Relaxed structures: amorphous SiO2/HfO2 with an oxide layer of 75% Mo and 25% Sm

Each slab has the added oxide between SiO2 below and HfO2 above. Learned potentials melted, quenched and relaxed it. DFT then relaxed only its middle, for up to 12 steps.

A slab (Hf24Mo6O117Si24Sm2), relaxed in r2SCAN:
173
Lattice="10.5 0 0 0 10.5 0 0 0 31" pbc="T T F"
O 3.287 2.171 5.531
O 3.533 9.895 5.475
O 1.272 0.677 5.564
O 3.229 7.18 5.824
O 9.991 2.781 5.918
O 2.45 4.68 6.041
Si 2.821 0.724 6.078
O 5.011 3.895 6.218
O 9.232 0.253 6.267
Si 0.002 1.269 6.325
O 7.404 2.807 6.374
Si 3.462 3.5 6.437
Si 3.416 8.642 6.505
Si 2.376 6.126 6.736
Si 8.826 3.444 6.845
O 8.62 5.064 6.944
O 0.836 6.633 6.897
Si 6.089 3.212 7.222
O 1.993 8.897 7.301
O 4.726 8.61 7.438
O 7.237 9.408 7.392
O 6.768 6.92 7.638
Si 8.752 9.887 7.566
O 3.221 0.674 7.684
O 9.786 8.64 7.739
Si 0.744 7.982 7.828
O 0.48 1.343 7.884
O 5.498 1.942 8.044
O 3.233 3.182 8.037
Si 7.53 5.58 8.06
Si 6.188 8.374 8.056
O 6.457 4.384 8.273
O 3.021 6.167 8.25
O 9.069 2.975 8.387
Si 3.953 1.817 8.586
O 8.807 0.345 8.886
Si 9.789 1.639 8.944
O 1.087 7.466 9.361
O 8.265 6.01 9.463
Si 2.351 6.468 9.694
O 6.219 8.692 9.659
O 3.901 1.497 10.142
O 10.281 1.905 10.408
O 3.549 7.237 10.44
O 1.958 5.19 10.613
O 6.25 0.653 10.892
Si 8.688 6.12 11.024
Si 5.959 9.565 10.98
O 5.563 3.374 11.061
Si 5.125 1.786 11.171
O 9.463 4.712 11.357
O 4.421 9.414 11.483
O 9.5 7.39 11.57
O 1.804 2.745 11.748
Si 3.665 8.009 11.835
Si 0.463 1.801 11.859
Si 2.075 4.325 11.995
O 7.325 5.988 11.994
O 0.615 0.276 12.248
O 6.884 8.971 12.226
Si 4.944 3.616 12.593
O 3.576 4.483 12.62
O 2.308 8.081 12.617
O 4.666 1.985 12.741
O 4.858 7.196 12.693
Si 9.905 4.229 12.834
Sm 0.289 8.745 12.837
O 9.985 2.616 12.904
O 0.921 4.831 13.056
Si 7.277 5.311 13.467
O 6.087 4.214 13.564
Mo 6.136 8.069 13.669
O 8.755 4.761 13.877
O 5.078 9.096 14.444
O 6.831 6.53 14.488
O 1.101 9.762 14.946
O 7.65 8.966 14.982
O 4.84 2.158 15.821
O 7.386 1.207 15.979
O 10.315 7.869 16.212
O 4.585 7.165 16.316
Si 6.285 2.356 16.441
O 7.233 3.708 16.391
Mo 7.439 9.9 16.467
Mo 0.769 10.185 16.586
O 5.69 9.918 16.702
O 10.118 3.537 16.778
O 9.521 10.439 16.779
O 1.738 1.132 16.94
O 8.799 5.864 17.414
Sm 4.051 0.796 17.461
Mo 8.68 3.809 17.581
Mo 10.145 6.986 17.676
O 1.633 9.107 17.813
O 0.984 5.891 17.944
Mo 4.807 6.603 17.895
O 5.905 2.069 18.018
O 7.66 8.907 17.951
O 6.31 5.676 18.116
O 8.412 2.304 18.441
O 3.494 5.565 18.403
O 5.02 7.857 19.251
O 10.209 7.929 19.264
O 8.592 4.448 19.519
O 5.498 0.162 19.588
O 2.886 0.353 19.666
O 0.546 3.656 19.732
O 0.334 0.41 19.754
O 3.059 3.501 19.798
Hf 1.857 5.267 19.812
O 8.028 0.202 19.91
Hf 6.746 1.831 19.887
Hf 1.494 9.167 19.935
O 2.391 7.32 19.995
O 7.804 7.296 20.009
Hf 6.84 9.076 20.021
O 5.987 3.728 20.057
Hf 6.939 5.485 20.121
Hf 1.579 1.993 20.23
O 0.175 5.746 21.087
Hf 4.237 0.221 21.268
Hf 9.475 0.342 21.294
Hf 4.374 3.743 21.302
Hf 9.605 3.863 21.25
O 5.308 5.778 21.286
Hf 4.019 7.364 21.259
Hf 9.426 7.36 21.285
O 5.382 1.884 21.49
O 8.165 2.214 21.528
O 5.362 8.95 21.497
O 0.125 9.024 21.473
O 0.172 2.073 21.672
O 2.88 5.415 21.662
O 2.809 9.152 21.686
O 2.878 1.965 21.788
O 8.176 5.468 21.8
O 8.097 9.075 21.768
O 4.012 0.303 23.389
O 9.264 0.293 23.403
O 4.013 3.8 23.389
O 9.265 3.795 23.406
O 4.014 7.302 23.386
O 9.265 7.297 23.406
O 1.485 0.297 23.584
O 6.737 0.306 23.596
O 1.488 3.8 23.587
O 6.739 3.803 23.594
O 1.485 7.3 23.583
O 6.741 7.305 23.595
Hf 2.605 2.05 23.87
Hf 7.856 2.053 23.89
Hf 2.604 5.552 23.87
Hf 7.856 5.553 23.89
Hf 2.603 9.05 23.868
Hf 7.855 9.056 23.888
Hf 0.023 0.296 24.983
Hf 5.264 0.305 24.978
Hf 0.025 3.797 24.985
Hf 5.266 3.804 24.977
Hf 0.023 7.298 24.985
Hf 5.266 7.305 24.974
O 3.974 2.057 25.346
O 3.973 5.557 25.344
O 3.973 9.054 25.342
O 1.175 2.046 25.402
O 9.233 2.047 25.358
O 6.416 2.056 25.412
O 9.228 5.545 25.363
O 1.171 5.551 25.402
O 6.413 5.555 25.407
O 1.172 9.045 25.402
O 6.413 9.056 25.408
O 9.228 9.053 25.362

A slab (Hf24Mo6O117Si24Sm2), relaxed in r2SCAN:
173
Lattice="10.5 0 0 0 10.5 0 0 0 30" pbc="T T F"
O 6.418 1.572 5.092
O 6.151 4.342 5.118
O 4.098 6.416 5.093
O 1.29 6.825 5.138
O 9.166 7.465 5.238
O 8.534 3.008 5.265
O 7.341 9.453 5.399
O 0.769 2.7 5.664
Si 6.956 3.012 5.662
O 10.021 4.987 5.727
Si 5.498 5.743 5.726
O 6.619 6.899 5.67
O 4.811 10.078 5.657
Si 2.75 7.057 5.832
Si 6.309 0.128 5.852
Si 10.364 6.546 5.868
Si 7.791 7.989 5.952
O 2.642 0.963 6.122
Si 9.867 3.431 6.073
O 2.774 8.665 6.063
Si 3.431 10.082 6.486
Si 2.055 2.389 6.62
O 3.116 3.634 6.641
O 5.06 5.32 7.232
O 2.64 6.227 7.226
O 6.863 2.955 7.295
O 6.517 0.387 7.437
O 10.346 6.828 7.479
O 9.66 3.035 7.648
Si 3.524 4.917 7.585
O 8.091 8.083 7.56
O 3.594 10.123 8.092
O 1.585 2.335 8.179
Si 6.589 1.735 8.322
Si 9.029 7.041 8.399
O 8.13 5.674 8.573
Si 0.27 3.002 8.866
O 5.176 1.98 9.071
O 3.418 5.196 9.243
O 4.275 7.782 9.339
O 7.689 1.608 9.489
O 0.704 4.364 9.55
Si 4.009 9.407 9.494
O 5.9 4.315 9.669
Si 7.345 5.014 9.819
O 9.474 7.62 9.807
O 10.154 2.076 10.088
O 5.417 9.961 10.079
Si 3.632 6.558 10.153
Si 5.045 3.041 10.307
O 8.359 3.964 10.531
Si 8.631 2.361 10.564
O 2.086 7.031 10.633
O 2.763 9.532 10.56
O 3.524 3.063 10.733
O 7.059 6.344 10.667
O 8.063 9.599 10.834
Si 9.236 8.49 11.13
Sm 2.001 4.456 11.282
Si 6.476 9.695 11.284
Si 1.806 8.494 11.379
O 0.254 8.978 11.463
O 5.926 2.746 11.636
O 4.155 6.026 11.608
O 6.059 8.303 11.986
O 8.329 1.887 12.094
Si 7.064 7.056 12.081
O 10.448 5.65 12.292
O 8.579 7.601 12.348
O 6.28 0.298 12.421
Si 6.762 1.812 12.629
O 2.271 8.357 12.924
O 6.466 5.965 13.105
O 3.835 4.089 13.311
O 0.859 3.339 13.371
Mo 10.076 4.625 13.62
Mo 4.696 5.638 13.624
O 8.365 4.248 13.893
O 2.651 5.986 14.148
O 6.5 2.259 14.152
O 4.467 7.459 14.202
Si 2.827 7.637 14.245
O 3.703 10.423 14.623
O 7.815 10.09 14.933
Sm 2.305 3.93 15.067
O 5.439 4.922 15.12
O 0.218 5.277 15.135
O 8.715 7.289 15.382
Hf 7.096 3.553 15.495
O 2.163 8.212 15.579
O 8.66 2.11 15.838
O 3.703 2.396 15.938
Mo 3.847 0.633 16.145
Mo 8.645 0.356 16.175
O 10.292 10.093 16.356
O 8.527 4.753 16.533
Mo 9.104 6.404 16.751
O 5.366 0.072 16.917
O 2.453 0.074 17.164
O 1.327 3.498 17.238
Hf 1.237 8.933 17.15
O 6.41 3.188 17.328
O 0.343 6.922 17.267
O 7.8 0.08 17.723
O 7.855 6.939 17.983
O 2.398 8.169 18.663
O 9.938 2.314 18.819
Mo 0.808 3.5 18.871
O 4.972 8.691 18.941
Hf 6.059 10.496 18.868
O 4.676 1.659 18.989
O 10.185 5.13 19.017
O 10.366 8.598 19.031
Hf 5.997 3.275 19.193
O 5.317 5.336 19.163
O 2.188 5.037 19.36
Hf 1.062 6.84 19.411
Hf 6.325 7.224 19.373
O 1.976 2.545 19.812
O 7.301 9.098 19.775
O 7.089 1.5 19.863
O 7.666 3.833 20.232
Hf 3.516 8.754 20.437
Hf 8.902 1.887 20.546
Hf 9.082 8.709 20.503
O 2.393 10.368 20.519
Hf 3.526 1.455 20.617
Hf 3.792 5.39 20.56
Hf 8.953 5.231 20.656
O 7.761 6.827 20.698
O 2.474 7.025 20.892
O 9.71 0.088 20.988
O 4.614 3.492 20.968
O 10.272 6.949 21.049
O 4.995 7.066 21.03
O 4.942 10.436 20.987
O 10.16 3.512 21.105
O 3.728 1.755 22.695
O 8.978 1.754 22.698
O 3.728 5.257 22.695
O 8.978 5.255 22.697
O 3.729 8.755 22.694
O 8.979 8.753 22.697
O 1.006 1.752 22.897
O 6.257 1.754 22.893
O 1.006 5.251 22.895
O 6.257 5.253 22.892
O 1.007 8.752 22.894
O 6.256 8.754 22.891
Hf 5.146 0.005 23.179
Hf 10.395 0 23.182
Hf 5.145 3.504 23.178
Hf 10.394 3.501 23.183
Hf 5.144 7.004 23.177
Hf 10.394 7.001 23.182
Hf 2.481 1.751 24.282
Hf 7.731 1.752 24.282
Hf 2.482 5.251 24.282
Hf 7.731 5.253 24.282
Hf 2.483 8.75 24.281
Hf 7.73 8.753 24.281
O 1.337 0 24.707
O 3.779 0.003 24.651
O 6.586 0.004 24.704
O 9.027 0.002 24.655
O 1.336 3.502 24.71
O 3.777 3.503 24.65
O 6.586 3.505 24.706
O 9.027 3.504 24.656
O 1.338 7.001 24.707
O 3.778 7.004 24.653
O 6.586 7.004 24.704
O 9.027 7.004 24.657

A slab (Hf24Mo6O117Si24Sm2), relaxed in r2SCAN:
173
Lattice="10.5 0 0 0 10.5 0 0 0 31" pbc="T T F"
O 5.259 4.156 5.522
O 2.559 4.74 5.453
O 4.433 6.752 5.467
O 10.474 4.151 5.79
Si 4.066 5.213 5.901
O 2.59 8.597 5.899
O 5.955 1.586 6.007
O 5.133 9.379 5.963
O 7.864 3.404 6.2
O 10.284 9.016 6.178
Si 4.122 8.143 6.306
Si 6.244 3.152 6.387
Si 1.242 4.993 6.404
O 0.971 6.608 6.436
O 7.634 10.082 6.464
Si 6.064 0.06 6.621
Si 1.165 8.214 6.607
Si 9.262 3.897 6.865
Si 8.955 9.348 7.103
O 3.843 5.244 7.5
O 9.126 5.378 7.506
O 8.441 7.936 7.677
O 5.896 3.523 7.933
O 4.256 7.725 7.904
O 1.379 4.453 7.956
O 5.434 0.229 8.121
O 9.848 2.943 8.079
O 1.408 8.662 8.14
O 6.817 6.023 8.28
O 9.446 10.3 8.317
Si 8.358 6.497 8.357
Si 3.867 6.323 8.693
Si 6.134 4.733 8.994
Si 0.545 3.571 9.053
O 7.517 1.187 9.235
Si 6.218 0.232 9.542
Si 9.052 0.699 9.634
O 2.568 6.787 9.551
Si 2.107 8.356 9.553
O 4.811 5.47 9.708
O 8.934 6.522 9.842
O 0.091 1.203 9.88
O 1.762 2.917 9.941
O 3.389 9.265 9.989
O 6.897 4.09 10.216
O 10.227 4.317 10.249
O 6.795 9.311 10.161
O 5.061 0.735 10.6
O 0.971 8.731 10.619
Si 1.232 1.717 10.896
Si 9.578 5.58 11.002
Si 3.772 10.352 11.119
O 8.734 0.589 11.239
O 2.503 0.834 11.289
O 9.031 8.54 11.518
Si 7.419 8.705 11.576
O 0.222 6.503 11.722
Si 0.046 8.106 11.766
O 6.811 7.272 11.937
Sm 5.652 3.619 11.955
O 8.538 5.249 12.171
O 0.529 2.075 12.336
Si 7.829 0.767 12.581
O 4.096 9.692 12.551
O 6.811 1.953 12.653
O 7.134 9.805 12.751
Si 7.409 6.134 13.002
O 0.593 8.78 13.124
O 6.218 5.127 13.326
O 3.884 3.267 13.618
O 8.972 1.003 13.746
Mo 0.211 1.452 14.075
O 2.174 1.357 14.191
Si 4.196 9.54 14.174
O 8.046 6.854 14.286
Si 1.116 8.991 14.616
O 5.238 8.53 14.748
O 2.699 9.157 14.71
O 4.558 0.557 14.805
Mo 3.626 2.14 14.901
O 0.08 2.814 15.017
O 0.38 10.354 15.156
O 0.686 7.631 15.443
O 5.412 2.973 15.808
Sm 6.932 7.801 15.883
O 7.908 9.975 16.085
O 5.597 5.834 16.157
O 2.855 2.723 16.418
Mo 5.732 4.3 16.923
O 9.002 2.067 17.005
O 2.268 5.439 16.961
Mo 0.906 6.631 16.974
O 10.328 5.065 17.067
Mo 8.575 0.388 17.405
O 7.373 4.191 17.644
O 1.946 7.792 17.958
O 10.064 7.257 18.066
O 10.055 10.073 18.056
Hf 2.416 3.794 18.216
Hf 9.295 3.819 18.208
O 4.462 4.192 18.152
O 7.345 7.568 18.158
O 7.311 0.615 18.6
O 0.664 2.843 18.657
Hf 0.595 8.655 19.198
O 3.091 2.174 19.497
O 2.192 4.999 19.82
O 8.988 5.203 19.85
Hf 7.906 6.971 19.835
O 8.955 2.698 19.884
O 1.552 10.343 19.967
O 5.823 3.005 20.171
Hf 0.278 1.563 20.284
O 9.161 0.356 20.396
O 9.585 8.143 20.449
O 5.479 0.619 20.462
O 5.989 6.209 20.465
Hf 7.363 1.525 20.62
Mo 4.26 1.894 20.801
O 1.68 7.798 20.881
O 7.282 8.37 21.361
Hf 2.157 5.935 21.472
O 4.072 8.664 21.613
O 0.277 2.852 21.708
Hf 9.291 4.202 21.705
Hf 5.917 4.439 21.666
Hf 2.295 9.593 21.739
Hf 8.98 9.521 21.84
O 4.176 3.277 21.949
O 7.531 3.139 21.953
Hf 5.569 7.58 21.972
O 3.469 0.751 22.067
O 0.357 5.596 22.218
O 4.126 5.914 22.245
O 0.421 10.477 22.245
O 7.541 0.397 22.283
O 7.515 5.667 22.318
O 2.208 4.355 23.888
O 5.71 4.355 23.889
O 9.211 4.355 23.887
O 2.21 9.604 23.89
O 5.708 9.604 23.89
O 9.211 9.604 23.89
O 2.209 1.629 24.082
O 5.71 1.63 24.084
O 9.207 1.63 24.082
O 2.208 6.881 24.08
O 5.709 6.881 24.083
O 9.209 6.881 24.082
Hf 0.458 0.515 24.372
Hf 3.959 0.515 24.373
Hf 7.458 0.515 24.373
Hf 0.458 5.765 24.37
Hf 3.958 5.766 24.371
Hf 7.458 5.766 24.371
Hf 2.209 3.101 25.471
Hf 5.71 3.102 25.472
Hf 9.209 3.102 25.471
Hf 2.209 8.351 25.472
Hf 5.71 8.351 25.473
Hf 9.21 8.351 25.473
O 0.458 4.396 25.845
O 3.958 4.395 25.845
O 7.461 4.395 25.845
O 0.46 9.646 25.847
O 3.959 9.645 25.848
O 7.459 9.644 25.847
O 0.458 1.954 25.894
O 3.959 1.954 25.898
O 7.458 1.953 25.9
O 0.459 7.203 25.896
O 3.958 7.203 25.897
O 7.46 7.203 25.899

A slab (Hf24Mo6O117Si24Sm2), relaxed in r2SCAN:
173
Lattice="10.5 0 0 0 10.5 0 0 0 30" pbc="T T F"
O 8.712 0.802 5.02
O 0.924 1.578 5.135
O 3.571 0.845 5.187
O 3.072 6.178 5.176
O 9.361 3.34 5.262
O 2.744 3.464 5.276
O 6.132 10.405 5.418
O 8.337 8.736 5.461
Si 9.87 1.815 5.599
O 0.664 5.128 5.583
O 4.128 8.732 5.646
Si 2.43 1.911 5.704
O 8.807 6.131 5.671
Si 2.249 4.91 5.824
Si 7.721 10.218 5.763
Si 4.583 10.281 5.945
Si 9.651 4.77 6.005
Si 3.612 7.319 6.232
Si 8.448 7.494 6.502
O 4.711 6.505 7.11
O 9.931 1.533 7.203
O 7.008 7.413 7.196
O 2.352 7.602 7.242
O 2.51 1.845 7.331
O 2.392 4.998 7.449
O 7.852 10.403 7.376
O 4.439 0.126 7.548
O 9.295 4.494 7.578
O 9.434 7.773 7.779
O 7.606 2.42 7.872
O 6.715 4.896 7.96
Si 6.062 6.389 7.97
Si 8.604 1.15 8.057
Si 3.667 1.329 8.349
Si 7.96 3.932 8.331
Si 2.115 6.365 8.28
O 4.771 2.489 8.726
O 0.635 6.288 8.888
Si 10.054 7.418 9.236
O 2.623 0.853 9.476
O 5.806 6.917 9.479
O 8.943 1.117 9.642
O 3.047 6.399 9.595
O 8.394 3.801 9.882
O 0.332 8.676 9.969
Si 5.237 2.28 10.345
O 9.007 6.775 10.297
Si 8.365 2.324 10.597
O 6.772 2.041 10.711
Si 2.948 0.79 11.043
O 4.584 0.895 10.968
Si 5.721 7.046 11.079
O 4.593 3.511 11.162
Si 2.845 6.266 11.196
Si 1.148 8.805 11.386
O 5.888 8.643 11.523
O 2.371 9.864 11.502
O 2.39 4.804 11.718
O 6.898 6.154 11.714
O 1.746 7.335 11.725
O 2.446 2.104 11.845
Si 8.51 6.281 11.778
O 4.327 6.605 11.752
O 9.185 2.387 11.963
Si 3.273 3.5 12.162
O 9.172 4.965 12.394
O 0.138 9.318 12.535
O 8.815 7.481 12.823
O 8.09 9.983 12.997
Mo 6.297 9.557 13.101
Si 8.94 3.508 13.157
Si 9.303 8.918 13.317
O 5.466 0.5 13.596
O 7.47 3.29 13.704
O 3.735 3.564 13.675
O 10.103 3.453 14.299
O 6.13 8.456 14.343
Sm 5.522 2.711 14.605
O 10.184 0.892 14.856
O 9.534 8.893 14.913
O 1.27 7.186 15.003
Sm 0.646 5.04 15.454
O 1.795 9.844 15.685
O 8.852 5.699 15.769
Mo 0.65 8.619 15.825
Mo 10.37 2.001 16.102
O 1.546 2.765 16.084
O 6.438 4.348 16.054
O 4.482 2.189 16.522
O 8.61 2.692 16.477
O 2.702 5.024 16.559
Mo 8.041 4.466 16.714
O 3.457 7.681 16.723
O 0.1 1.002 17.543
Hf 3.213 3.165 17.475
O 10.38 4.441 17.476
O 0.276 8.215 17.506
Mo 3.223 6.371 17.744
O 6.227 7.92 18.006
O 4.403 4.845 18.2
O 7.623 4.908 18.389
O 1.706 6.38 18.786
O 1.814 2.781 19.055
O 4.09 7.089 19.289
O 4.367 2.606 19.352
O 6.914 2.611 19.425
O 1.698 9.793 19.42
O 6.938 9.903 19.442
O 9.762 2.755 19.538
Hf 0.261 4.535 19.453
O 4.523 9.739 19.53
O 9.689 9.832 19.47
Hf 0.477 1.007 19.642
Hf 5.867 4.359 19.621
O 9.703 6.368 19.554
Hf 0.367 8.146 19.64
Mo 5.859 8.211 19.609
Hf 5.758 1.001 19.911
O 6.325 6.349 20.016
O 1.937 4.664 20.8
Hf 3.021 2.851 20.882
Hf 3.053 9.752 20.934
Hf 8.361 2.767 20.979
Hf 3.151 6.349 21.007
Hf 8.245 6.262 20.983
O 1.891 7.908 21.048
Hf 8.38 9.856 20.983
O 1.954 1.132 21.092
O 7.226 8.152 21.053
O 7.223 4.451 21.189
O 4.463 4.553 21.267
O 7.181 1.045 21.352
O 9.754 1.032 21.403
O 4.44 1.056 21.432
O 9.7 4.558 21.368
O 9.704 8.124 21.418
O 4.458 8.06 21.464
O 3.312 2.803 23.064
O 8.566 2.821 23.064
O 3.317 6.292 23.07
O 8.569 6.321 23.062
O 3.311 9.816 23.073
O 8.564 9.81 23.072
O 0.589 2.814 23.265
O 5.841 2.812 23.252
O 0.596 6.315 23.262
O 5.842 6.309 23.253
O 0.59 9.812 23.278
O 5.836 9.813 23.267
Hf 4.721 4.559 23.548
Hf 9.977 4.567 23.549
Hf 4.72 1.064 23.554
Hf 9.977 1.064 23.556
Hf 4.728 8.058 23.551
Hf 9.977 8.062 23.561
Hf 7.305 2.816 24.644
Hf 7.31 6.312 24.644
Hf 2.061 2.81 24.653
Hf 2.06 6.306 24.655
Hf 2.061 9.81 24.661
Hf 7.308 9.814 24.652
O 3.351 1.063 25.03
O 8.597 1.071 25.018
O 3.35 4.55 25.024
O 8.597 4.571 25.015
O 3.352 8.054 25.018
O 8.6 8.063 25.027
O 0.91 1.065 25.086
O 6.158 1.069 25.077
O 0.907 4.565 25.082
O 6.156 4.563 25.073
O 0.912 8.056 25.091
O 6.161 8.06 25.076

A slab (Hf24Mo6O117Si24Sm2), relaxed in r2SCAN:
173
Lattice="10.5 0 0 0 10.5 0 0 0 31" pbc="T T F"
O 4.519 5.859 5.433
O 4.384 8.617 5.534
O 6.736 7.377 5.572
O 4.951 3.143 5.767
O 8.844 5.83 5.91
O 5.227 0.574 5.969
Si 5.155 7.275 5.956
O 8.979 3.137 6.109
O 2.621 10.382 6.221
O 0.638 4.596 6.366
Si 4.517 4.554 6.424
Si 4.161 9.939 6.441
Si 8.043 7.101 6.506
O 8.569 0.456 6.615
Si 9.541 4.578 6.625
O 9.036 8.365 6.568
O 1.422 2.11 6.676
Si 5.426 1.963 6.784
Si 8.461 1.982 7.131
O 3.075 4.313 7.117
Si 1.624 3.633 7.231
Si 1.598 0.597 7.257
O 6.899 2.22 7.35
Si 9.264 9.726 7.405
O 0.322 10.137 7.45
O 5.689 4.797 7.53
O 5.017 7.252 7.582
O 7.51 6.721 8.004
O 4.508 1.939 8.138
O 4.37 9.854 8.08
O 9.303 4.631 8.259
Si 6.006 6.187 8.303
O 9.339 2.092 8.512
O 2.257 0.732 8.736
O 1.1 3.578 8.784
Si 3.866 0.668 8.922
O 8.564 9.489 8.872
Si 10.008 3.449 9.144
O 5.884 5.907 9.88
O 4.169 0.579 10.483
Si 8.781 9.855 10.46
O 0.432 6.416 10.564
O 9.726 3.324 10.708
O 9.806 0.591 10.824
O 7.362 10.347 11.103
O 8.215 6.122 11.241
Si 6.611 6.45 11.223
O 6.482 8.05 11.156
O 9.352 8.522 11.192
Si 9.601 6.94 11.423
Si 9.767 1.991 11.646
Si 3.741 0.741 12.043
Si 1.262 6.159 11.988
O 1.795 4.625 12.091
O 3.112 2.212 12.277
O 2.401 7.284 12.288
Mo 6.261 9.476 12.386
O 8.409 2.005 12.538
O 5.866 5.842 12.5
O 2.773 10.004 12.512
O 0.553 2.238 12.585
O 5.21 0.524 12.758
Si 1.881 3.148 12.804
O 10.383 6.543 12.842
O 4.752 8.44 12.912
Si 3.142 8.496 13.086
O 7.305 9.223 13.654
O 6.064 3.636 13.755
Si 5.587 5.227 13.972
Mo 7.606 2.687 14.063
O 3.975 5.28 14.278
O 2.027 3.438 14.381
O 2.88 8.35 14.683
O 8.811 3.696 14.793
O 7.245 1.417 15.082
O 6.514 5.817 15.125
Si 3.048 4.366 15.3
O 4.163 3.326 15.893
O 5.549 8.135 16.225
Mo 3.922 8.822 16.216
O 4.061 10.494 16.162
O 2.012 5.015 16.355
Sm 10.213 4.032 16.694
O 10.343 0.063 17.016
Hf 6.504 6.319 17.081
O 8.704 2.31 17.238
O 4.658 5.702 17.226
O 8.695 5.925 17.216
Mo 5.072 3.408 17.528
O 5.578 1.817 17.648
O 3.12 8.338 17.725
O 6.637 4.301 17.89
Mo 9.753 1.179 18.133
O 0.552 2.464 18.258
Sm 2.795 6.063 18.42
O 7.761 10.368 18.548
O 3.705 3.639 18.648
O 6.873 7.796 18.614
O 0.087 5.005 18.674
Si 9.434 6.2 18.655
O 10.212 7.59 18.839
Mo 7.197 9.216 19.678
O 9.867 0.328 19.818
O 8.42 5.746 19.87
O 4.55 7.09 20
O 5.43 9.74 20.079
O 8.964 2.744 20.22
O 1.959 10 20.224
O 2.148 4.828 20.254
O 1.919 7.489 20.259
O 2.04 2.332 20.444
O 5.512 2.284 20.39
Hf 0.419 3.586 20.353
O 5.441 4.747 20.398
Hf 0.268 8.866 20.427
O 8.656 8.456 20.572
Hf 3.606 8.787 20.557
Hf 7.151 3.695 20.67
Hf 3.768 3.567 20.792
O 7.383 10.498 21.363
O 0.022 5.146 21.619
Hf 9.083 1.129 21.73
Hf 5.322 6.272 21.742
Hf 1.958 0.882 21.816
Hf 5.543 0.876 21.776
Hf 1.839 6.172 21.812
Hf 8.714 6.558 21.76
O 3.778 10.324 21.944
O 7.303 5.069 22.067
O 0.133 7.622 22.141
O 0.144 10.312 22.061
O 0.201 2.414 22.186
O 3.64 5.081 22.185
O 6.956 7.577 22.189
O 3.733 2.276 22.327
O 7.245 2.361 22.26
O 3.637 7.67 22.267
O 1.915 1.219 23.91
O 5.407 1.216 23.912
O 8.902 1.216 23.912
O 1.911 6.475 23.886
O 5.404 6.47 23.89
O 8.903 6.471 23.887
O 1.911 3.745 24.096
O 5.407 3.743 24.106
O 8.907 3.742 24.101
O 1.913 9.002 24.084
O 5.416 9 24.087
O 8.911 9 24.085
Hf 0.16 2.631 24.393
Hf 3.658 2.627 24.398
Hf 7.156 2.629 24.399
Hf 0.162 7.885 24.364
Hf 3.663 7.882 24.366
Hf 7.162 7.882 24.368
Hf 1.91 5.223 25.474
Hf 5.407 5.223 25.482
Hf 8.909 5.223 25.477
Hf 1.914 10.461 25.488
Hf 5.414 10.461 25.491
Hf 8.912 10.46 25.49
O 0.158 6.515 25.836
O 3.656 6.515 25.843
O 7.156 6.515 25.844
O 0.161 1.256 25.863
O 3.66 1.255 25.872
O 7.156 1.257 25.873
O 0.161 4.075 25.911
O 3.655 4.073 25.918
O 7.159 4.075 25.916
O 0.163 9.313 25.902
O 3.665 9.311 25.902
O 7.165 9.312 25.907
